Relaxed structures from a DFT study of an As dangling bond (backed by three Ga) near the interface of HfO2 on GaAs(110)

They can include metastable forms and reference structures, such as a clean host or a free molecule. Learned potentials proposed many of the starting structures, and made any amorphous part.

A reaction's end (As48Ga48H5Hf39O78, charge +1), relaxed in r2SCAN:
218
Lattice="11.3358 0 0 0 12.0234 0 -0.0142 0.5917 27.5038" pbc="T T T"
Ga 8.258 2.349 0.102
As 7.224 0.141 0.202
As 1.257 0.104 0.301
As 6.899 4.378 0.297
Ga 2.85 2.028 0.433
As 1.362 4.03 0.436
As 7.319 8.272 0.516
Ga 8.726 10.244 0.501
Ga 8.509 6.165 0.602
Ga 2.654 10.145 0.569
As 1.296 8.071 0.717
Ga 2.651 6.03 0.787
As 9.835 2.17 2.217
Ga 5.831 0.175 2.278
Ga 0.026 0.219 2.388
As 4.302 2.12 2.428
Ga 11.332 4.084 2.439
Ga 5.67 4.17 2.422
Ga 5.767 8.227 2.419
As 4.33 10.215 2.36
As 4.345 6.215 2.492
As 9.951 6.135 2.566
As 9.982 10.224 2.6
Ga 11.276 8.166 2.696
Ga 8.527 2.162 4.319
As 1.437 0.199 4.427
As 7.099 0.171 4.394
Ga 2.912 2.159 4.441
As 7.083 4.145 4.43
As 1.469 4.168 4.412
Ga 2.888 10.23 4.391
Ga 8.478 6.147 4.507
Ga 2.881 6.189 4.472
As 7.111 8.185 4.481
Ga 8.496 10.2 4.524
As 1.481 8.209 4.562
As 9.94 2.187 6.349
Ga 5.684 0.18 6.393
Ga 0.035 4.182 6.4
Ga 5.684 4.169 6.449
As 4.255 10.214 6.43
Ga 0.028 0.188 6.454
As 4.263 2.176 6.479
As 4.282 6.189 6.484
As 9.94 6.183 6.47
Ga 0.021 8.19 6.53
Ga 5.674 8.209 6.464
As 9.953 10.203 6.503
Ga 8.516 2.192 8.36
As 1.457 4.199 8.389
Ga 2.834 10.217 8.447
As 7.111 12.2 8.379
As 1.41 0.188 8.494
Ga 2.84 2.175 8.479
As 7.087 4.189 8.454
Ga 2.868 6.198 8.495
Ga 8.505 6.197 8.463
As 1.445 8.193 8.516
As 7.091 8.215 8.465
Ga 8.537 10.198 8.509
As 9.97 2.217 10.338
Ga 0.056 4.213 10.372
Ga 5.625 4.188 10.445
Ga 5.667 12.205 10.354
As 4.233 2.169 10.489
As 4.259 6.222 10.521
As 9.923 6.188 10.453
Ga 0.045 8.155 10.535
Ga 5.643 8.247 10.454
As 4.196 10.231 10.47
As 9.988 10.175 10.512
Ga 0.018 12.218 10.547
As 7.267 12.201 12.215
Ga 8.487 2.292 12.255
As 1.514 4.188 12.331
As 7.022 4.209 12.439
Ga 8.377 6.229 12.362
As 7.017 8.246 12.456
Ga 8.561 10.139 12.505
Ga 2.729 10.223 12.497
Ga 2.899 2.15 12.589
As 1.447 8.131 12.569
As 1.359 12.247 12.642
Ga 2.963 6.159 12.651
Ga 5.659 12.126 13.939
Ga 11.314 4.512 14.15
As 10.008 2.353 14.2
As 9.661 6.256 14.408
Ga 11.168 8.209 14.419
As 4.148 10.246 14.409
Ga 5.683 4.18 14.528
Ga 5.637 8.263 14.511
As 4.329 2.087 14.571
Ga 11.112 12.242 14.631
As 4.288 6.203 14.746
As 9.782 10.207 14.678
H 8.958 2.413 15.289
O 1.156 5.076 15.418
O 6.476 11.699 15.594
H 6.591 8.493 15.723
O 7.014 4.147 15.951
O 0.398 8.036 16.31
O 0.074 0.738 16.509
Hf 4.367 11.945 16.625
Hf 8.321 5.638 16.735
Hf 1.56 6.271 16.825
O 8.656 7.913 17.212
O 9.059 3.842 17.305
Hf 10.238 9.082 17.333
O 6.522 6.322 17.431
Hf 7.237 11.638 17.379
O 3.077 1.208 17.469
O 5.849 1.217 17.468
O 2.73 10.769 17.48
Hf 10.383 2.352 17.645
Hf 6.92 2.888 17.616
O 3.234 7.508 17.63
O 8.523 1.335 17.676
O 2.885 4.937 17.705
O 5.374 10.53 17.778
O 8.981 10.679 17.811
O 5.089 3.805 17.857
O 0.225 5.546 18.039
Hf 4.633 5.962 18.02
Hf 1.29 12.209 18.056
O 1.075 2.482 18.201
Hf 3.204 3.04 18.377
Hf 3.704 9.313 18.476
O 8.712 5.973 18.744
O 0.068 10.436 18.675
Hf 7.42 7.593 18.931
O 10.802 0.951 19.129
O 10.634 7.955 19.05
O 5.278 7.784 19.238
O 7.251 11.811 19.485
Hf 10.545 5.947 19.638
Hf 9.323 11.706 19.608
O 7.156 3.238 19.656
O 10.415 3.478 19.674
O 2.156 9.08 19.863
O 7.706 9.297 19.888
O 1.924 0.688 19.985
O 4.336 2.157 20.039
O 2.249 3.762 20.048
O 4.91 5.249 19.988
O 4.199 10.387 20.22
Hf 0.715 2.422 20.436
Hf 0.168 9.17 20.37
Hf 6.277 10.493 20.64
O 7.249 6.835 20.828
Hf 8.775 3.405 20.929
O 8.93 1.265 20.98
Hf 5.525 3.468 20.958
O 0.671 6.391 21.041
O 10.139 10.616 21.09
Hf 3.491 0.593 21.231
O 9.408 5.295 21.225
Hf 5.262 6.817 21.271
O 3.288 7.077 21.449
Hf 2.272 5.172 21.553
O 5.429 12.128 21.597
O 10.048 8.047 21.679
Hf 3.129 9.172 21.74
O 5.296 8.841 21.882
O 0.163 1.288 22.09
O 0.903 3.699 22.119
O 7.215 4.352 22.117
O 4.107 4.283 22.247
O 1.143 8.929 22.237
O 7.542 10.873 22.331
O 2.907 1.861 22.597
Hf 8.184 6.271 22.575
O 3.058 11.066 22.57
O 5.941 2.329 22.711
Hf 9.196 9.584 22.733
Hf 9.666 0.905 22.871
O 9.32 3.002 22.86
Hf 0.206 7.252 23.052
O 5.863 6.521 23.198
O 7.743 8.275 23.327
O 1.786 5.898 23.378
Hf 6.266 12.284 23.386
O 10.001 6.052 23.605
Hf 0.957 2.415 23.749
O 10.029 11.146 23.806
Hf 5.815 8.654 23.934
O 3.546 8.805 23.939
Hf 4.233 3.051 23.965
Hf 7.587 3.192 23.998
O 7.909 1.146 24.065
O 10.242 8.595 24.182
O 5.529 10.616 24.271
O 4.614 0.97 24.511
O 7.817 5.329 24.48
Hf 3.424 11.406 24.548
O 10.717 1.454 24.619
O 1.718 12.446 24.672
O 2.438 3.216 24.848
O 4.015 5.054 24.787
O 0.196 4.222 24.896
O 5.926 3.541 25.031
Hf 5.826 5.703 25.199
O 0.881 7.272 25.167
Hf 2.043 5.256 25.28
O 0.943 9.865 25.322
Hf 9.828 5.087 25.358
Hf 11.302 11.671 25.393
O 5.745 7.64 25.6
Hf 2.546 8.543 25.645
O 8.825 3.376 25.794
Hf 10.732 8.564 26.076
O 3.377 10.327 26.294
O 3.124 6.782 26.417
O 9.768 6.753 26.573
O 10.029 10.428 26.616
H 3.91 2.582 26.803
H 5.843 10.293 26.934
H 5.868 11.063 26.874

A reaction's end (As48Ga48H5Hf39O78, charge +1), relaxed in HSE06:
218
Lattice="11.3358 0 0 0 12.0234 0 -0.0142 0.5917 27.5038" pbc="T T T"
As 7.061 0.126 0.003
Ga 8.228 2.279 0.114
As 1.247 0.122 0.295
As 6.884 4.382 0.28
Ga 2.831 2.063 0.427
As 1.32 4.064 0.424
Ga 8.757 10.448 0.517
Ga 8.482 6.18 0.601
Ga 2.653 10.162 0.567
As 1.285 8.09 0.706
As 7.358 8.404 0.738
Ga 2.634 6.047 0.779
Ga 5.849 0.209 2.206
As 9.815 2.206 2.191
Ga 0.039 0.271 2.411
As 4.289 2.134 2.413
Ga 5.645 4.189 2.424
As 4.294 10.275 2.374
Ga 11.294 4.127 2.453
As 4.312 6.227 2.499
As 9.92 6.181 2.548
Ga 5.665 8.274 2.563
As 9.992 10.29 2.586
Ga 11.256 8.222 2.701
Ga 8.512 2.178 4.308
As 1.432 0.244 4.438
As 7.075 0.192 4.353
Ga 2.915 2.189 4.45
As 1.451 4.179 4.402
As 7.073 4.166 4.419
Ga 2.857 10.267 4.412
Ga 2.849 6.206 4.493
Ga 8.461 6.175 4.514
As 7.102 8.221 4.521
Ga 8.495 10.248 4.52
As 1.466 8.228 4.555
As 9.921 2.202 6.34
Ga 5.681 0.194 6.379
Ga 0.021 4.194 6.401
As 4.246 10.229 6.434
Ga 0.013 0.211 6.462
As 4.268 2.19 6.478
Ga 5.679 4.189 6.453
As 4.274 6.201 6.487
As 9.931 6.198 6.466
Ga 0.01 8.211 6.533
Ga 5.662 8.226 6.5
As 9.943 10.22 6.497
Ga 8.507 2.199 8.36
As 1.453 4.202 8.384
As 7.11 12.2 8.368
As 1.402 0.197 8.495
Ga 2.839 2.18 8.479
As 7.086 4.196 8.455
Ga 2.861 6.205 8.503
Ga 8.503 6.203 8.466
As 1.443 8.198 8.512
As 7.091 8.219 8.486
Ga 2.827 10.229 8.454
Ga 8.538 10.204 8.511
As 9.969 2.216 10.337
Ga 5.67 12.202 10.347
Ga 0.056 4.211 10.37
Ga 5.623 4.189 10.446
As 4.236 2.166 10.49
As 4.257 6.22 10.527
As 9.926 6.185 10.457
Ga 0.048 8.153 10.532
Ga 5.641 8.248 10.468
As 4.195 10.231 10.475
As 9.992 10.171 10.515
Ga 0.013 12.221 10.547
As 7.279 12.19 12.208
Ga 8.486 2.288 12.254
As 1.52 4.177 12.333
As 7.021 4.204 12.445
Ga 8.379 6.223 12.363
As 7.017 8.237 12.47
Ga 8.565 10.124 12.503
Ga 2.729 10.217 12.496
Ga 2.904 2.139 12.589
As 1.452 8.12 12.568
As 1.36 12.241 12.64
Ga 2.965 6.15 12.653
Ga 5.669 12.103 13.928
As 10.012 2.341 14.204
Ga 11.323 4.498 14.152
As 9.671 6.245 14.41
Ga 11.18 8.2 14.415
As 4.148 10.237 14.413
Ga 5.686 4.165 14.53
Ga 5.639 8.254 14.523
As 4.343 2.063 14.57
Ga 11.125 12.231 14.619
As 9.794 10.195 14.683
As 4.287 6.189 14.762
H 8.964 2.399 15.297
O 1.147 5.036 15.446
O 6.46 11.677 15.606
H 6.588 8.477 15.75
O 7.016 4.138 15.966
O 0.406 8.021 16.316
O 0.088 0.737 16.509
Hf 4.376 11.939 16.614
Hf 8.328 5.617 16.735
Hf 1.578 6.261 16.811
O 8.661 7.88 17.224
O 9.057 3.819 17.313
Hf 10.232 9.056 17.323
O 6.534 6.305 17.447
Hf 7.236 11.614 17.377
O 3.088 1.203 17.468
O 5.87 1.198 17.471
O 2.735 10.766 17.487
Hf 10.397 2.336 17.619
Hf 6.929 2.871 17.616
O 3.248 7.503 17.637
O 8.548 1.307 17.688
O 2.899 4.929 17.711
O 5.375 10.524 17.8
O 8.973 10.646 17.806
O 5.101 3.787 17.87
Hf 4.64 5.951 18.013
O 0.256 5.564 18.058
Hf 1.308 12.217 18.051
O 1.091 2.479 18.201
Hf 3.214 3.034 18.376
Hf 3.7 9.309 18.475
O 0.037 10.448 18.692
O 8.721 5.948 18.755
Hf 7.422 7.555 18.941
O 10.831 0.964 19.12
O 10.638 7.953 19.062
O 5.274 7.736 19.264
O 7.281 11.793 19.486
Hf 10.558 5.941 19.638
Hf 9.358 11.705 19.565
O 7.16 3.217 19.662
O 10.43 3.483 19.673
O 2.147 9.087 19.869
O 7.676 9.264 19.88
O 1.938 0.683 19.984
O 4.339 2.136 20.048
O 4.918 5.22 19.993
O 2.263 3.755 20.053
O 4.201 10.36 20.228
Hf 0.727 2.421 20.419
Hf 0.158 9.176 20.372
Hf 6.282 10.491 20.612
Hf 8.786 3.396 20.908
O 7.239 6.817 20.857
O 8.954 1.258 20.956
Hf 5.532 3.44 20.959
O 0.672 6.372 21.059
O 10.115 10.62 21.092
Hf 3.495 0.578 21.235
O 9.414 5.287 21.234
Hf 5.253 6.767 21.273
O 3.291 7.068 21.452
Hf 2.266 5.157 21.566
O 5.431 12.106 21.603
O 10.057 8.049 21.684
Hf 3.116 9.155 21.739
O 5.297 8.823 21.88
O 0.186 1.282 22.076
O 0.91 3.689 22.115
O 7.22 4.334 22.119
O 1.144 8.92 22.237
O 4.127 4.279 22.254
O 7.499 10.81 22.346
O 2.917 1.855 22.598
Hf 8.198 6.241 22.578
O 3.075 11.05 22.58
O 5.946 2.306 22.716
Hf 9.197 9.576 22.735
Hf 9.693 0.883 22.834
O 9.328 2.979 22.834
Hf 0.201 7.245 23.059
O 5.822 6.55 23.258
O 7.746 8.255 23.34
O 1.789 5.898 23.389
Hf 6.267 12.264 23.391
O 9.995 6.052 23.63
Hf 0.951 2.409 23.739
Hf 5.824 8.692 23.838
O 10.025 11.14 23.793
O 7.929 1.115 24.018
Hf 4.216 3.01 23.953
Hf 7.633 3.15 23.988
O 3.571 8.805 23.961
O 10.248 8.598 24.178
O 5.553 10.597 24.322
O 4.61 0.946 24.494
O 7.817 5.296 24.464
O 10.714 1.444 24.593
Hf 3.41 11.395 24.564
O 1.717 12.441 24.671
O 2.422 3.213 24.827
O 4.012 5.006 24.805
O 0.188 4.227 24.898
O 5.941 3.521 25.005
Hf 5.835 5.562 25.176
O 0.868 7.276 25.172
Hf 2.031 5.245 25.288
O 0.939 9.881 25.318
Hf 9.826 5.087 25.386
Hf 11.294 11.679 25.398
O 5.809 7.619 25.628
Hf 2.514 8.546 25.653
O 8.824 3.372 25.781
Hf 10.716 8.585 26.081
O 3.413 10.307 26.303
O 3.143 6.798 26.397
H 5.957 7.995 26.507
O 9.709 6.801 26.558
O 10.005 10.444 26.604
H 3.885 2.644 26.78
H 6.439 9.347 27.078

A reaction's end (As48Ga48H5Hf39O78, charge +1), relaxed in HSE06:
218
Lattice="11.3358 0 0 0 12.0234 0 -0.0142 0.5917 27.5038" pbc="T T T"
Ga 8.283 2.423 0.115
As 1.23 0.103 0.293
As 6.864 4.407 0.286
As 7.267 0.177 0.378
Ga 2.809 2.042 0.423
As 1.313 4.036 0.421
Ga 8.772 10.215 0.5
Ga 8.516 6.156 0.616
As 7.297 8.286 0.641
Ga 2.632 10.149 0.554
As 1.279 8.071 0.712
Ga 2.623 6.023 0.782
As 9.809 2.187 2.204
Ga 0.019 0.232 2.398
Ga 5.702 0.19 2.398
As 4.245 2.156 2.431
Ga 5.653 4.184 2.434
As 4.263 10.214 2.379
Ga 11.313 4.102 2.455
As 4.299 6.206 2.504
Ga 5.68 8.233 2.524
As 9.941 6.142 2.562
As 9.969 10.245 2.587
Ga 11.264 8.188 2.71
Ga 8.503 2.177 4.324
As 1.41 0.22 4.433
As 7.081 0.177 4.41
As 1.44 4.163 4.42
As 7.064 4.156 4.434
Ga 2.838 10.241 4.428
Ga 2.886 2.175 4.475
Ga 2.847 6.187 4.501
Ga 8.465 6.157 4.513
As 7.089 8.193 4.505
Ga 8.481 10.209 4.529
As 1.457 8.204 4.573
As 9.915 2.188 6.347
Ga 5.667 0.18 6.42
Ga 0.009 4.185 6.414
As 4.238 10.214 6.439
Ga 0.003 0.195 6.466
As 4.256 2.175 6.489
Ga 5.667 4.175 6.466
As 4.265 6.186 6.494
As 9.919 6.186 6.474
Ga 0 8.195 6.547
Ga 5.654 8.209 6.492
As 9.932 10.204 6.5
Ga 8.499 2.19 8.368
As 1.445 4.195 8.39
As 7.106 12.191 8.389
As 1.393 0.187 8.495
Ga 2.827 2.171 8.49
As 7.077 4.185 8.462
Ga 2.853 6.197 8.511
Ga 8.491 6.194 8.473
As 1.435 8.189 8.52
As 7.08 8.21 8.48
Ga 2.818 10.219 8.46
Ga 8.529 10.192 8.517
As 9.965 2.212 10.337
Ga 0.049 4.208 10.376
Ga 5.66 12.197 10.361
As 4.226 2.161 10.494
Ga 5.613 4.184 10.453
As 4.25 6.215 10.529
As 9.918 6.18 10.457
Ga 0.041 8.148 10.539
Ga 5.631 8.244 10.465
As 4.186 10.227 10.477
As 9.985 10.165 10.516
Ga 0.006 12.215 10.552
As 7.275 12.191 12.21
Ga 8.481 2.288 12.254
As 1.513 4.177 12.333
As 7.016 4.202 12.443
Ga 8.37 6.222 12.361
As 7.011 8.237 12.462
Ga 8.558 10.125 12.504
Ga 2.723 10.217 12.502
Ga 2.894 2.138 12.592
As 1.447 8.121 12.57
As 1.352 12.24 12.642
Ga 2.958 6.149 12.657
Ga 5.666 12.107 13.929
As 10.004 2.347 14.199
Ga 11.315 4.503 14.151
As 9.666 6.251 14.401
Ga 11.173 8.205 14.415
As 4.148 10.24 14.411
Ga 5.681 4.167 14.53
Ga 5.635 8.256 14.516
As 4.337 2.067 14.565
Ga 11.114 12.239 14.624
As 9.786 10.202 14.676
As 4.286 6.191 14.755
H 8.956 2.406 15.289
O 1.141 5.051 15.437
O 6.462 11.69 15.599
H 6.591 8.478 15.736
O 7.01 4.138 15.959
O 0.402 8.03 16.306
O 0.079 0.744 16.505
Hf 4.37 11.951 16.613
Hf 8.322 5.622 16.723
Hf 1.569 6.268 16.812
O 8.659 7.905 17.202
O 9.055 3.829 17.301
Hf 10.235 9.077 17.317
O 6.531 6.313 17.433
Hf 7.232 11.626 17.375
O 3.08 1.213 17.465
O 5.86 1.209 17.465
O 2.733 10.779 17.475
Hf 10.387 2.344 17.628
Hf 6.925 2.879 17.618
O 3.24 7.506 17.627
O 8.533 1.323 17.685
O 2.896 4.934 17.693
O 5.372 10.533 17.783
O 8.976 10.668 17.808
O 5.096 3.799 17.87
Hf 4.635 5.958 18
Hf 1.297 12.221 18.049
O 0.253 5.565 18.056
O 1.079 2.481 18.199
Hf 3.205 3.043 18.372
Hf 3.699 9.318 18.462
O 8.724 5.967 18.727
O 0.058 10.446 18.667
Hf 7.429 7.582 18.909
O 10.632 7.962 19.047
O 10.814 0.961 19.122
O 5.279 7.771 19.228
O 7.264 11.808 19.48
Hf 10.549 5.953 19.633
Hf 9.332 11.718 19.584
O 7.159 3.233 19.658
O 10.417 3.481 19.669
O 2.152 9.089 19.855
O 7.677 9.285 19.87
O 1.929 0.696 19.981
O 4.333 2.159 20.043
O 2.249 3.767 20.039
O 4.895 5.249 19.988
O 4.197 10.378 20.208
Hf 0.717 2.429 20.42
Hf 0.162 9.182 20.356
Hf 6.273 10.494 20.615
O 7.252 6.828 20.812
Hf 8.778 3.403 20.919
O 8.94 1.267 20.977
Hf 5.523 3.473 20.951
O 0.672 6.382 21.045
O 10.124 10.618 21.074
Hf 3.491 0.6 21.227
O 9.403 5.295 21.22
Hf 5.264 6.833 21.231
O 3.293 7.082 21.456
Hf 2.28 5.169 21.551
O 5.426 12.123 21.586
O 10.057 8.057 21.665
Hf 3.119 9.177 21.727
O 5.286 8.849 21.874
O 0.164 1.297 22.079
O 0.919 3.694 22.111
O 7.215 4.337 22.108
O 4.104 4.262 22.247
O 1.14 8.932 22.22
O 7.525 10.855 22.322
O 2.906 1.854 22.606
Hf 8.174 6.265 22.562
O 3.07 11.071 22.558
O 5.941 2.323 22.71
Hf 9.198 9.586 22.719
Hf 9.674 0.914 22.864
O 9.312 2.999 22.857
Hf 0.206 7.252 23.03
O 5.878 6.52 23.162
O 7.75 8.274 23.322
O 1.785 5.902 23.371
Hf 6.271 12.272 23.368
O 9.988 6.072 23.604
Hf 0.97 2.41 23.732
O 10.025 11.152 23.792
Hf 5.817 8.664 23.895
O 3.54 8.87 23.95
Hf 4.227 3.033 23.959
Hf 7.578 3.186 23.981
O 7.904 1.141 24.059
O 10.26 8.608 24.159
O 5.57 10.616 24.315
O 4.621 0.947 24.5
O 7.815 5.312 24.464
Hf 3.435 11.374 24.543
O 10.734 1.449 24.606
O 1.729 12.42 24.671
O 2.433 3.215 24.844
O 4.009 5.044 24.771
O 0.192 4.232 24.879
O 5.921 3.539 25.021
Hf 5.816 5.694 25.156
O 0.886 7.279 25.157
Hf 9.825 5.093 25.344
Hf 2.036 5.254 25.267
O 0.958 9.865 25.337
Hf 11.312 11.667 25.376
O 5.698 7.629 25.542
Hf 2.555 8.544 25.662
O 8.824 3.383 25.802
Hf 10.743 8.551 26.051
O 3.417 10.321 26.313
O 3.108 6.771 26.413
O 9.734 6.773 26.554
O 10.001 10.411 26.586
H 6.332 12.548 26.711
H 3.891 2.585 26.807
H 6.418 8.859 26.923
